Relaxed surfaces of NbSi (Cmcm)

Miller indices refer to the conventional cell with roughly a = 3.5 Å, b = 9.8 Å, c = 3.6 Å. A slab's termination, or an adsorbate's site, needn't be the most stable one. Unless it was free, the lattice is the bulk crystal's, which may come from another functional.

A (010) slab (8 Nb and 8 Si atoms), relaxed in r2SCAN:
16
Lattice="5.1123 0 0 0.2898 5.1041 0 0 0 22.1528" pbc="T T F"
Si 0.801 3.188 6.991
Nb 0.656 0.636 7.471
Nb 3.357 3.188 7.476
Si 3.212 0.636 7.885
Si 4.637 1.973 9.393
Si 2.077 4.403 9.393
Nb 2.05 1.882 10.122
Nb 4.664 4.495 10.122
Nb 4.519 1.942 12.043
Nb 2.195 4.434 12.043
Si 1.932 1.851 12.772
Si 4.782 4.525 12.772
Si 3.357 3.188 14.28
Nb 3.212 0.636 14.69
Nb 0.801 3.188 14.694
Si 0.656 0.636 15.174

A (010) slab with F added as an adsorbate (1 F, 16 Nb and 16 Si atoms), relaxed in r2SCAN with the first 16 atoms held:
33
Lattice="-4.8225 5.1041 0 -5.4021 -5.1041 0 0 0 22.1528" pbc="T T F"
Si -4.601 -1.916 5.741
Si -4.311 3.188 5.741
Nb -4.746 -4.468 6.221
Nb -7.157 -1.916 6.226
Nb -2.045 -1.916 6.226
Nb -4.456 0.636 6.221
Si -7.012 0.636 6.635
Si -1.9 0.636 6.635
Si -5.877 -3.131 8.143
Si -8.438 -0.701 8.143
Si -3.326 -0.701 8.143
Si -5.587 1.973 8.143
Nb -5.851 -0.61 8.872
Nb -0.738 -0.61 8.872
Nb -8.174 1.882 8.872
Nb -3.062 1.882 8.872
Nb -5.995 -3.161 10.794
Nb -8.321 -0.672 10.793
Nb -3.222 -0.657 10.806
Nb -5.692 1.928 10.806
Si -3.466 -3.251 11.514
Si -5.761 -0.605 11.504
Si -0.625 -0.583 11.514
Si -3.153 1.876 11.504
Si -2.046 -1.916 13.033
Si -7.158 -1.916 13.056
Nb -4.613 -1.963 13.415
Nb -7.059 0.628 13.411
Nb -1.853 0.644 13.411
Nb -4.301 3.233 13.414
Si -4.457 0.635 13.455
Si -4.747 -4.469 14.376
F -4.743 -4.476 16.023

A (010) slab with F added as an adsorbate (1 F, 16 Nb and 16 Si atoms), relaxed in r2SCAN with the first 16 atoms held:
33
Lattice="-4.8225 5.1041 0 -5.4021 -5.1041 0 0 0 22.1528" pbc="T T F"
Si -4.601 -1.916 5.741
Si -4.311 3.188 5.741
Nb -4.746 -4.468 6.221
Nb -7.157 -1.916 6.226
Nb -2.045 -1.916 6.226
Nb -4.456 0.636 6.221
Si -7.012 0.636 6.635
Si -1.9 0.636 6.635
Si -5.877 -3.131 8.143
Si -8.438 -0.701 8.143
Si -3.326 -0.701 8.143
Si -5.587 1.973 8.143
Nb -5.851 -0.61 8.872
Nb -0.738 -0.61 8.872
Nb -8.174 1.882 8.872
Nb -3.062 1.882 8.872
Nb -5.944 -3.184 10.823
Nb -8.354 -0.632 10.812
Nb -3.259 -0.648 10.823
Nb -5.671 1.904 10.812
Si -3.397 -3.191 11.486
Si -5.805 -0.641 11.486
Si -0.694 -0.639 11.48
Si -3.106 1.911 11.48
Si -4.753 -4.456 13.165
Si -7.145 -1.924 13.161
Si -2.058 -1.909 13.161
Si -4.45 0.624 13.165
Nb -7.012 0.636 13.37
Nb -1.9 0.636 13.392
Nb -4.311 3.188 13.365
Nb -4.601 -1.916 13.592
F -4.601 -1.916 15.515

A (010) slab (16 Nb and 16 Si atoms), relaxed in r2SCAN with the first 16 atoms held:
32
Lattice="-4.8225 5.1041 0 -5.4021 -5.1041 0 0 0 22.1528" pbc="T T F"
Si -4.601 -1.916 5.741
Si -4.311 3.188 5.741
Nb -4.746 -4.468 6.221
Nb -7.157 -1.916 6.226
Nb -2.045 -1.916 6.226
Nb -4.456 0.636 6.221
Si -7.012 0.636 6.635
Si -1.9 0.636 6.635
Si -5.877 -3.131 8.143
Si -8.438 -0.701 8.143
Si -3.326 -0.701 8.143
Si -5.587 1.973 8.143
Nb -5.851 -0.61 8.872
Nb -0.738 -0.61 8.872
Nb -8.174 1.882 8.872
Nb -3.062 1.882 8.872
Nb -5.999 -3.158 10.792
Nb -8.317 -0.676 10.792
Nb -3.218 -0.66 10.806
Nb -5.697 1.931 10.806
Si -3.473 -3.254 11.516
Si -5.749 -0.594 11.52
Si -0.619 -0.579 11.515
Si -3.166 1.865 11.52
Si -7.158 -1.916 13.047
Si -2.046 -1.916 13.035
Nb -4.616 -1.989 13.437
Nb -7.085 0.626 13.433
Nb -1.828 0.646 13.433
Nb -4.299 3.259 13.437
Si -4.457 0.635 13.548
Si -4.747 -4.469 14.238
